Relaxed surfaces of Cu4Sn3Sb (P63/mmc)

Miller indices refer to the conventional cell with roughly a = 8.3 Å, c = 5.0 Å. A slab's termination, or an adsorbate's site, needn't be the most stable one. Unless it was free, the lattice is the bulk crystal's, which may come from another functional.

A (11-21) slab (32 Cu, 8 Sb and 24 Sn atoms), relaxed in r2SCAN+rVV10 with the first 20 atoms held:
64
Lattice="9.6644 0 0 -0.9554 9.6171 0 0 0 27.0254" pbc="T T F"
Cu 0.815 0.9 11.92
Cu 5.647 0.9 11.92
Cu 0.337 5.708 11.92
Cu 5.169 5.708 11.92
Sb 3.231 0.01 12.716
Sn 4.523 3.225 12.707
Sn 7.576 4.827 12.716
Sn -0.797 8.023 12.725
Cu 2.107 2.327 13.513
Cu 6.939 2.327 13.513
Cu 1.629 7.135 13.513
Cu 6.461 7.135 13.513
Sn 9.355 1.428 14.318
Sb 0.983 4.643 14.309
Sn 4.055 6.247 14.301
Sn 5.347 9.443 14.309
Cu 3.399 3.754 15.106
Cu 8.231 3.754 15.106
Cu 2.921 8.562 15.106
Cu 7.754 8.562 15.106
Sn 0.087 3.91 7.723
Sn 8.295 0.369 7.81
Sb 4.471 8.686 7.796
Sn 2.991 5.113 7.887
Cu 2.585 2.713 8.831
Cu 7.556 2.695 8.79
Cu 2.219 7.481 8.78
Cu 6.865 7.586 8.818
Sn 2.103 0.16 9.328
Sn 5.113 1.809 9.281
Sb -0.262 6.647 9.298
Sn 6.474 4.981 9.367
Cu 0.252 1.905 9.459
Cu 4.582 6.698 9.466
Cu 4.007 4.241 10.267
Cu 8.322 9.077 10.25
Cu 8.815 4.2 10.385
Cu 3.509 9.004 10.355
Sb 7.999 1.728 11.217
Sn 1.612 3.475 11.154
Sn 2.704 6.51 11.234
Sn 5.961 8.259 11.216
Sn 2.784 1.329 15.828
Sn 7.159 6.153 15.78
Sn 0.438 7.528 15.837
Sb 5.749 2.749 15.85
Cu 0.43 0.271 16.654
Cu 4.778 5.139 16.663
Cu 5.183 0.243 16.768
Cu -0.089 5.05 16.783
Cu 7.202 4.254 17.537
Cu 1.866 9.017 17.567
Sn 6.721 9.087 17.616
Sn 9.068 2.505 17.746
Sn 2.438 4.163 17.706
Sb 3.813 7.324 17.862
Cu 6.514 1.874 18.186
Cu 1.273 6.617 18.185
Cu 1.772 1.638 18.288
Cu 6.287 6.514 18.29
Sn 4.169 1.205 19.173
Sb 8.668 5.822 19.243
Sn -0.253 8.834 19.236
Sn 5.186 4.176 19.292

A (21-30) slab (32 Cu, 8 Sb and 24 Sn atoms), relaxed in r2SCAN+rVV10:
64
Lattice="4.9978 0 0 0 21.8851 0 0 0 25.1103" pbc="T T F"
Sn 1.249 19.136 7.398
Sn 1.249 8.171 7.502
Sb 3.749 17.422 7.928
Sn 3.748 6.429 8.108
Cu 2.51 4.174 8.718
Cu 4.988 4.175 8.717
Cu 2.518 15.207 8.667
Cu 4.979 15.207 8.667
Sb 1.25 12.937 8.816
Sn 1.249 1.885 8.866
Sn 3.748 10.314 9.059
Sn 3.749 21.189 9.102
Cu 1.249 10.256 9.222
Cu 1.25 21.165 9.187
Cu 2.505 8.049 9.941
Cu 4.99 8.048 9.941
Cu 2.508 18.903 9.892
Cu 4.989 18.903 9.892
Sn 1.25 5.756 10.362
Sn 1.249 16.639 10.433
Sb 3.75 3.036 10.712
Sn 3.748 14.068 10.685
Cu 0.024 11.8 11.027
Cu 2.475 11.8 11.027
Cu 0.016 0.76 11.083
Cu 2.484 0.76 11.083
Sn 1.25 9.505 11.848
Sb 1.25 20.346 11.853
Sn 3.748 7.064 12.097
Sn 3.748 18.001 12.116
Cu 0.001 4.69 12.556
Cu 2.5 4.689 12.555
Cu 0 15.632 12.555
Cu 2.499 15.632 12.555
Sn 1.249 2.315 13.013
Sn 1.249 13.264 12.995
Sb 3.749 10.919 13.257
Sn 3.749 21.759 13.262
Cu 2.515 8.619 14.028
Cu 4.983 8.619 14.028
Cu 2.523 19.464 14.084
Cu 4.974 19.464 14.084
Sb 1.251 6.343 14.399
Sn 1.249 17.196 14.426
Sn 3.749 3.623 14.748
Sn 3.748 14.625 14.677
Cu 0.006 1.331 15.17
Cu 2.492 1.331 15.169
Cu 0.009 12.362 15.219
Cu 2.49 12.361 15.218
Cu 3.749 10.099 15.923
Cu 3.748 21.009 15.889
Sn 1.25 10.075 16.009
Sn 1.249 20.951 16.051
Sn 3.748 7.494 16.244
Sb 3.748 18.328 16.294
Cu 0.011 5.205 16.392
Cu 2.489 5.205 16.393
Cu 0.019 16.057 16.443
Cu 2.48 16.057 16.443
Sn 1.249 2.95 17.002
Sb 1.25 13.842 17.182
Sn 3.747 1.209 17.609
Sn 3.748 12.128 17.712

A (21-30) slab (32 Cu, 8 Sb and 24 Sn atoms), relaxed in r2SCAN+rVV10 with the first 24 atoms held:
64
Lattice="4.9978 0 0 0 21.8851 0 0 0 25.1103" pbc="T T F"
Sn 3.748 21.108 10.738
Sn 3.748 10.148 10.753
Cu 0 7.816 11.201
Cu 2.499 7.816 11.201
Cu 0 18.759 11.201
Cu 2.499 18.759 11.201
Sn 1.249 5.484 11.65
Sn 1.249 16.41 11.665
Sb 3.748 3.126 12.104
Sn 3.748 14.077 12.114
Cu 0 0.782 12.555
Cu 2.499 0.782 12.555
Cu 0 11.724 12.555
Cu 2.499 11.724 12.555
Sn 1.249 9.371 12.997
Sb 1.249 20.322 13.006
Sn 3.748 7.039 13.445
Sn 3.748 17.964 13.46
Cu 0 4.69 13.909
Cu 2.499 4.69 13.909
Cu 0 15.632 13.909
Cu 2.499 15.632 13.909
Sn 1.249 2.341 14.372
Sn 1.249 13.3 14.358
Sn 1.248 15.048 7.328
Sb 1.253 4.17 7.427
Sn 3.751 2.454 7.936
Sn 3.747 13.379 7.9
Cu 2.52 0.199 8.619
Cu 4.976 0.193 8.616
Cu 2.525 11.15 8.648
Cu 4.972 11.151 8.648
Cu 1.249 6.266 8.957
Sn 1.249 8.885 8.977
Cu 1.249 17.147 8.964
Sn 1.253 19.823 8.952
Sb 3.748 17.278 9.295
Sn 3.748 6.35 9.352
Cu 2.504 3.969 9.837
Cu 4.992 3.971 9.836
Cu 2.514 14.935 9.817
Cu 4.982 14.935 9.817
Sb 1.25 12.679 10.323
Sn 1.246 1.662 10.353
Sb 3.749 10.769 14.788
Sn 3.744 21.787 14.757
Cu 0.016 8.513 15.293
Cu 2.483 8.513 15.293
Cu 0.005 19.48 15.274
Cu 2.493 19.478 15.274
Sb 1.249 6.171 15.816
Sn 1.249 17.098 15.758
Cu 3.748 6.302 16.146
Sn 3.748 14.563 16.134
Sn 3.752 3.626 16.158
Cu 3.748 17.182 16.153
Cu 0.021 1.364 16.491
Cu 2.477 1.37 16.494
Cu 0.026 12.298 16.463
Cu 2.473 12.297 16.463
Sn 1.248 10.07 17.21
Sn 1.252 20.995 17.174
Sb 3.751 19.278 17.683
Sn 3.747 8.4 17.782

A (31-40) slab (48 Cu, 12 Sb and 36 Sn atoms), relaxed in r2SCAN+rVV10 with the first 36 atoms held:
96
Lattice="4.9978 0 0 0 29.8244 0 0 0 26.2009" pbc="T T F"
Cu 0 2.294 11.114
Cu 2.499 2.294 11.114
Cu 0 17.206 11.114
Cu 2.499 17.206 11.114
Sn 3.748 23.519 11.432
Sn 3.748 8.613 11.454
Sn 1.249 0.012 11.772
Sb 1.249 14.912 11.776
Cu 0 6.309 12.107
Cu 2.499 6.309 12.107
Cu 0 21.221 12.107
Cu 2.499 21.221 12.107
Sn 3.748 12.606 12.442
Sb 3.748 27.53 12.438
Sn 1.249 4.006 12.76
Sn 1.249 18.924 12.782
Cu 0 10.324 13.1
Cu 2.499 10.324 13.1
Cu 0 25.236 13.1
Cu 2.499 25.236 13.1
Sn 3.748 1.724 13.419
Sn 3.748 16.642 13.441
Sn 1.249 8.042 13.759
Sb 1.249 22.942 13.763
Cu 0 14.339 14.094
Cu 2.499 14.339 14.094
Cu 0 29.251 14.094
Cu 2.499 29.251 14.094
Sb 3.748 5.735 14.425
Sn 3.748 20.635 14.429
Sn 1.249 12.035 14.747
Sn 1.249 26.954 14.769
Cu 0 3.441 15.087
Cu 2.499 3.441 15.087
Cu 0 18.353 15.087
Cu 2.499 18.353 15.087
Sn 1.25 13.105 7.501
Sn 3.748 7.463 7.574
Sn 3.748 22.322 7.641
Sb 1.249 28.047 7.643
Cu 2.512 5.249 8.285
Cu 4.985 5.25 8.285
Cu 0.006 20.127 8.298
Cu 2.492 20.127 8.298
Sb 3.749 11.576 8.35
Sn 3.748 26.471 8.361
Sn 1.25 17.882 8.746
Sn 1.249 3.029 8.795
Cu 1.249 0.428 8.991
Cu 1.249 15.292 8.958
Cu 2.529 9.321 9.125
Cu 4.969 9.321 9.125
Cu 2.529 24.193 9.095
Cu 4.968 24.193 9.095
Sn 3.748 0.625 9.419
Sn 3.748 15.535 9.351
Sb 1.25 7.109 9.601
Sn 1.249 21.981 9.699
Cu 0.001 13.228 10.087
Cu 2.498 13.228 10.087
Cu 0.01 28.12 10.109
Cu 2.489 28.12 10.109
Sn 3.748 4.528 10.483
Sb 3.748 19.424 10.465
Sn 1.249 10.941 10.804
Sn 1.249 25.784 10.774
Sn 3.748 9.707 15.397
Sn 3.748 24.688 15.427
Sb 1.25 1.224 15.736
Sn 1.249 16.119 15.718
Cu 2.5 7.419 16.114
Cu 4.996 7.419 16.114
Cu 2.508 22.352 16.092
Cu 4.988 22.352 16.092
Sn 3.748 28.491 16.502
Sb 3.748 13.538 16.6
Sn 1.249 20.022 16.782
Sn 1.249 5.113 16.85
Cu 0.03 11.327 17.076
Cu 2.47 11.327 17.076
Cu 0.03 26.279 17.106
Cu 2.469 26.279 17.106
Cu 3.748 5.356 17.243
Cu 3.748 20.22 17.21
Sn 3.748 17.618 17.406
Sn 3.748 2.765 17.455
Sn 1.249 24.001 17.84
Cu 2.505 0.521 17.903
Cu 4.991 0.521 17.903
Sb 1.25 9.072 17.851
Cu 0.013 15.398 17.916
Cu 2.486 15.398 17.916
Sn 1.25 13.185 18.627
Sb 3.748 22.425 18.558
Sn 1.249 28.15 18.56
Sn 3.749 7.543 18.7

A (10-10) slab (16 Cu, 4 Sb and 12 Sn atoms), relaxed in r2SCAN+rVV10 with the first 12 atoms held:
32
Lattice="4.9978 0 0 0 8.2718 0 0 0 27.4197" pbc="T T F"
Cu 0 2.068 11.909
Cu 2.499 2.068 11.909
Cu 0 6.204 11.909
Cu 2.499 6.204 11.909
Sn 1.249 0 13.116
Sb 1.249 4.136 13.103
Sn 3.748 2.057 14.304
Sn 3.748 6.215 14.304
Cu 0 0 15.491
Cu 2.499 0 15.491
Cu 0 4.136 15.491
Cu 2.499 4.136 15.491
Sn 3.748 2.051 7.307
Sn 3.748 6.221 7.307
Cu 2.509 4.136 8.353
Cu 4.988 4.136 8.353
Cu 2.51 0 8.454
Cu 4.987 0 8.454
Sn 1.249 2.094 9.405
Sn 1.249 6.177 9.405
Sn 3.748 4.136 10.731
Sb 3.748 0 10.807
Sn 1.249 2.066 16.577
Sn 1.249 6.206 16.577
Sn 3.748 0 17.977
Sb 3.748 4.136 18.089
Cu 0.024 2.041 18.984
Cu 2.475 2.041 18.984
Cu 0.024 6.231 18.984
Cu 2.475 6.231 18.984
Sb 1.249 0 20.134
Sn 1.249 4.136 20.126

A (11-22) slab (40 Cu, 10 Sb and 30 Sn atoms), relaxed in r2SCAN+rVV10:
80
Lattice="9.6644 0 0 0 14.3272 0 0 0 24.9857" pbc="T T F"
Sn 4.833 1.113 7.162
Sn 9.66 13.141 7.169
Cu 7.328 0.173 7.309
Cu 2.45 14.198 7.303
Sb 8.024 2.538 8.142
Sb 3.168 4.678 8.179
Sn 7.963 9.596 8.157
Cu 0.712 10.77 8.239
Sn 3.181 11.851 8.17
Cu 5.531 3.528 8.259
Cu 0.766 3.562 8.357
Cu 5.59 10.739 8.373
Sn 6.256 5.987 9.132
Sn 1.394 8.355 9.148
Sn 1.388 1.182 9.249
Sn 6.171 13.145 9.17
Cu 3.717 6.981 9.301
Cu 8.589 7.263 9.276
Cu 8.631 0.111 9.362
Cu 3.79 14.3 9.365
Sb 4.412 9.374 10.186
Sb 9.279 12.015 10.199
Sn 4.445 2.349 10.299
Sn 9.27 4.896 10.277
Cu 2.095 3.616 10.408
Cu 6.894 3.595 10.359
Cu 2.034 10.72 10.375
Cu 6.944 10.789 10.418
Sn 7.545 1.216 11.432
Cu 5.163 7.139 11.405
Cu 0.352 7.229 11.374
Sn 7.551 8.404 11.401
Sn 2.738 13.086 11.38
Cu 5.185 14.287 11.422
Cu 0.313 0.013 11.464
Sn 2.71 5.96 11.518
Cu 8.24 3.585 12.44
Cu 3.445 10.703 12.394
Sb 0.983 2.406 12.493
Cu 3.391 3.585 12.546
Sb 5.815 4.82 12.493
Sn 0.983 9.536 12.493
Sn 5.815 11.942 12.493
Cu 8.186 10.703 12.591
Cu 1.653 0.013 13.521
Sn 8.92 5.96 13.468
Sn 4.085 1.216 13.553
Cu 6.467 7.139 13.581
Cu 1.614 7.229 13.612
Sn 4.08 8.404 13.585
Sn 8.892 13.086 13.606
Cu 6.445 14.287 13.564
Cu 4.736 3.595 14.626
Cu 9.535 3.616 14.578
Cu 9.597 10.72 14.611
Cu 4.686 10.789 14.568
Sn 7.186 2.349 14.686
Sn 2.361 4.896 14.709
Sb 7.218 9.374 14.799
Sb 2.351 12.015 14.787
Cu 3 0.111 15.624
Cu 7.84 14.3 15.621
Sn 0.578 1.182 15.737
Cu 7.914 6.981 15.684
Cu 3.041 7.263 15.709
Sn 0.572 8.355 15.838
Sn 5.459 13.145 15.815
Sn 5.375 5.987 15.854
Cu 1.2 3.562 16.629
Cu 6.04 10.739 16.613
Cu 6.099 3.528 16.727
Cu 1.254 10.77 16.746
Sb 3.607 2.538 16.844
Sb 8.463 4.678 16.806
Sn 3.667 9.596 16.829
Sn 8.45 11.851 16.816
Cu 4.303 0.173 17.677
Cu 9.18 14.198 17.683
Sn 6.797 1.113 17.824
Sn 1.97 13.141 17.817

A (20-21) slab (32 Cu, 8 Sb and 24 Sn atoms), relaxed in r2SCAN+rVV10 with the first 28 atoms held:
64
Lattice="8.2718 0 0 4.1359 12.2975 0 0 0 25.9253" pbc="T T F"
Sb 4.136 1.656 11.264
Sn 8.272 1.663 11.254
Sn 6.215 7.801 11.27
Sn 10.329 7.801 11.27
Cu 4.136 6.093 11.507
Cu 8.272 6.093 11.507
Cu 6.204 12.242 11.507
Cu 10.34 12.242 11.507
Sn 2.057 4.386 11.744
Sn 6.215 4.386 11.744
Sb 4.136 10.531 11.75
Sn 8.272 10.524 11.76
Cu 2.068 1.976 12.963
Cu 6.204 1.976 12.963
Cu 4.136 8.125 12.963
Cu 8.272 8.125 12.963
Sb 4.136 5.718 14.176
Sn 8.272 5.726 14.165
Sn 6.215 11.863 14.181
Sn 10.329 11.863 14.181
Cu 2.068 4.007 14.418
Cu 6.204 4.007 14.418
Cu 4.136 10.156 14.418
Cu 8.272 10.156 14.418
Sn 4.136 2.288 14.671
Sb 8.272 2.296 14.661
Sn 6.215 8.448 14.656
Sn 10.329 8.448 14.656
Cu 6.206 5.921 7.671
Cu 4.114 12.095 7.656
Sn 6.218 3.475 8.272
Sb 8.302 9.776 8.283
Sn 2.058 3.68 8.419
Sn 4.148 9.677 8.376
Sn 6.002 0.271 8.737
Cu 4.102 2.028 8.715
Cu 8.296 1.961 8.677
Sb 3.996 6.486 8.717
Cu 6.244 8.116 8.695
Cu 10.313 8.156 8.693
Sn 2.199 0.31 8.805
Sn 8.408 6.442 8.808
Cu 6.259 10.213 10.034
Cu 4.16 4.115 10.057
Cu 8.254 4.051 10.055
Cu 10.314 10.224 10.072
Cu 2.034 5.996 15.91
Cu 6.263 6.012 15.93
Cu 4.151 12.179 15.867
Cu 8.246 12.158 15.868
Cu 8.287 4.456 16.435
Sb 4.035 9.74 17.138
Sn 8.44 9.779 17.123
Cu 4.154 1.884 17.248
Cu 8.23 2.062 17.228
Cu 6.196 8.112 17.243
Sn 5.977 3.641 17.256
Sn 2.301 3.653 17.339
Cu 10.374 8.066 17.256
Sn 6.221 0.269 17.502
Sn 4.153 6.359 17.529
Sn 2.013 0.473 17.637
Sb 8.281 6.697 17.898
Cu 6.229 10.326 18.234

A (10-11) slab (24 Cu, 6 Sb and 18 Sn atoms), relaxed in r2SCAN+rVV10 with the first 16 atoms held:
48
Lattice="8.2718 0 0 4.1359 8.7347 0 0 0 25.214" pbc="T T F"
Sb 4.136 8.393 11.239
Sn 8.272 8.382 11.246
Cu 2.068 1.352 11.58
Cu 6.204 1.352 11.58
Cu 4.136 5.719 11.58
Cu 8.272 5.719 11.58
Sb 4.136 3.046 11.922
Sn 8.272 3.057 11.915
Sn 6.215 5.46 13.285
Sn 10.329 5.46 13.285
Cu 2.068 2.782 13.63
Cu 6.204 2.782 13.63
Cu 4.136 7.149 13.63
Cu 8.272 7.149 13.63
Sn 2.079 0.103 13.975
Sn 6.193 0.103 13.975
Sn 8.272 5.425 7.126
Sb 4.136 5.455 7.151
Cu 4.136 2.757 7.625
Cu 8.272 2.79 7.578
Cu 6.175 7.096 7.561
Cu 10.368 7.096 7.561
Sb 4.136 0.074 7.733
Sn 8.272 0.148 7.766
Sn 2.044 2.545 9.163
Sn 6.228 2.545 9.163
Cu 6.224 8.611 9.544
Cu 10.32 8.611 9.544
Cu 4.136 4.274 9.561
Cu 8.272 4.26 9.572
Sn 6.222 5.896 9.861
Sn 10.322 5.896 9.861
Sn 4.136 2.584 15.387
Sb 8.272 2.617 15.426
Cu 2.076 4.236 15.623
Cu 6.196 4.236 15.623
Cu 4.136 8.636 15.633
Cu 8.272 8.625 15.667
Sb 4.136 5.968 16.075
Sn 8.272 5.975 16.072
Sn 6.199 8.392 17.453
Sn 10.345 8.392 17.453
Cu 6.193 5.712 17.598
Cu 10.351 5.712 17.598
Cu 4.136 1.398 17.675
Cu 8.272 1.373 17.669
Sn 2.059 3.067 18.109
Sn 6.213 3.067 18.109

A (11-22) slab (40 Cu, 10 Sb and 30 Sn atoms), relaxed in r2SCAN+rVV10 with the first 32 atoms held:
80
Lattice="9.6644 0 0 0 14.3272 0 0 0 23.9105" pbc="T T F"
Sn 1.938 2.375 10.354
Cu 4.355 3.582 10.354
Cu 9.187 3.582 10.354
Sn 6.771 4.789 10.354
Sb 1.938 9.551 10.354
Cu 4.355 10.745 10.354
Cu 9.187 10.745 10.354
Sb 6.771 11.939 10.354
Cu 2.585 0 11.423
Cu 7.417 0 11.423
Sn 4.991 1.187 11.429
Sn 0.159 5.976 11.429
Cu 2.585 7.164 11.423
Cu 7.417 7.164 11.423
Sn 5.01 8.351 11.418
Sn 0.178 13.14 11.418
Sb 8.063 2.388 12.493
Cu 0.815 3.582 12.493
Cu 5.647 3.582 12.493
Sb 3.231 4.776 12.493
Sn 8.063 9.539 12.493
Cu 0.815 10.745 12.493
Cu 5.647 10.745 12.493
Sn 3.231 11.952 12.493
Cu 3.877 0 13.562
Cu 8.709 0 13.562
Sn 1.47 1.187 13.556
Sn 6.303 5.976 13.556
Cu 3.877 7.164 13.562
Cu 8.709 7.164 13.562
Sn 1.451 8.351 13.568
Sn 6.283 13.14 13.568
Sn 2.253 1.104 7.199
Sn 7.086 6.06 7.199
Sn 2.257 8.324 7.193
Sn 7.089 13.167 7.193
Cu 4.748 0.153 7.332
Cu 9.58 7.011 7.332
Cu 4.721 7.31 7.3
Cu 9.553 14.181 7.3
Sb 5.472 2.525 8.105
Sb 0.64 4.639 8.105
Sn 5.477 9.666 8.117
Sn 0.645 11.825 8.117
Cu 2.995 3.493 8.239
Cu 7.827 3.671 8.239
Cu 2.998 10.653 8.249
Cu 7.831 10.838 8.249
Sn 8.42 1.228 9.147
Sn 3.588 5.936 9.147
Sn 8.399 8.397 9.152
Sn 3.567 13.094 9.152
Cu 6.033 0.017 9.387
Cu 1.201 7.147 9.387
Cu 6.021 7.167 9.379
Cu 1.189 14.324 9.379
Cu 2.197 3.572 14.537
Cu 7.03 3.592 14.537
Cu 2.179 10.732 14.535
Cu 7.011 10.759 14.535
Sn 4.677 2.323 14.722
Sn 9.509 4.84 14.722
Sb 4.661 9.488 14.839
Sb 9.493 12.003 14.839
Cu 0.422 0.141 15.7
Cu 5.254 7.022 15.7
Cu 0.394 7.258 15.689
Cu 5.226 14.233 15.689
Sn 7.567 1.054 15.805
Sn 2.735 6.11 15.805
Sn 7.607 8.288 15.76
Sn 2.775 13.202 15.76
Cu 8.37 3.443 16.576
Cu 3.537 3.72 16.576
Cu 8.301 10.643 16.626
Cu 3.469 10.848 16.626
Sb 1.14 2.481 16.722
Sb 5.972 4.683 16.722
Sn 1.113 9.576 16.757
Sn 5.946 11.915 16.757

A (10-12) slab (40 Cu, 10 Sb and 30 Sn atoms), relaxed in r2SCAN+rVV10:
80
Lattice="8.2718 0 0 0 15.1739 0 0 0 26.0773" pbc="T T F"
Cu 6.182 5.036 7.386
Cu 2.083 12.706 7.39
Sn 2.063 7.646 7.515
Sn 6.204 7.641 7.459
Sn 8.255 14.161 7.903
Sb 4.133 14.193 7.954
Cu 4.176 9.118 8.308
Cu 8.224 9.119 8.349
Cu 4.13 1.547 8.442
Cu 8.263 1.567 8.416
Sn 0.069 4.22 8.587
Sb 4.099 4.166 8.627
Sn 2.058 10.601 8.945
Sn 6.209 10.696 9.018
Cu 2.11 5.728 9.421
Cu 6.172 13.353 9.405
Cu 6.182 5.8 9.611
Cu 2.111 13.382 9.638
Sn 2.035 0.836 9.85
Sn 6.232 0.854 9.865
Sb 0.03 7.253 10.121
Sn 4.127 7.341 10.196
Cu 4.118 10.071 10.631
Cu 0.002 2.492 10.7
Cu 4.125 2.471 10.71
Cu 0.01 10.058 10.672
Sb 8.243 12.73 10.935
Sn 4.174 12.707 11.064
Sn 2.047 4.024 11.444
Sn 6.207 3.995 11.445
Cu 2.078 6.662 11.839
Cu 6.185 6.673 11.905
Cu 2.055 14.213 11.948
Cu 6.233 14.214 11.875
Sn 6.188 9.386 12.149
Sn 2.082 9.387 12.166
Sn 0.006 0.635 12.619
Sb 4.135 0.595 12.585
Cu 0.001 3.292 13.039
Cu 4.116 3.292 13.039
Cu 0.001 10.879 13.039
Cu 4.142 10.879 13.039
Sn 0.006 5.949 13.458
Sb 4.135 5.989 13.493
Sn 2.082 12.371 13.911
Sn 6.188 12.373 13.929
Cu 2.055 7.545 14.13
Cu 6.233 7.544 14.203
Cu 2.078 15.096 14.238
Cu 6.185 15.085 14.173
Sn 2.047 2.561 14.633
Sn 6.207 2.589 14.632
Sn 4.174 9.051 15.014
Sb 8.243 9.028 15.142
Cu 0.002 4.092 15.378
Cu 4.125 4.113 15.367
Cu 0.01 11.701 15.405
Cu 4.118 11.688 15.447
Sn 4.127 14.418 15.881
Sb 0.03 14.505 15.957
Sn 2.035 5.748 16.228
Sn 6.232 5.73 16.212
Cu 2.111 8.376 16.44
Cu 6.182 0.784 16.466
Cu 2.11 0.856 16.656
Cu 6.172 8.406 16.672
Sn 6.209 11.062 17.06
Sn 2.058 11.157 17.133
Sn 0.069 2.364 17.49
Sb 4.099 2.418 17.451
Cu 4.13 5.037 17.636
Cu 8.263 5.017 17.662
Cu 8.224 12.64 17.729
Cu 4.176 12.64 17.769
Sb 4.133 7.565 18.123
Sn 8.255 7.597 18.175
Sn 2.063 14.112 18.562
Sn 6.204 14.118 18.618
Cu 6.182 1.549 18.692
Cu 2.083 9.052 18.687
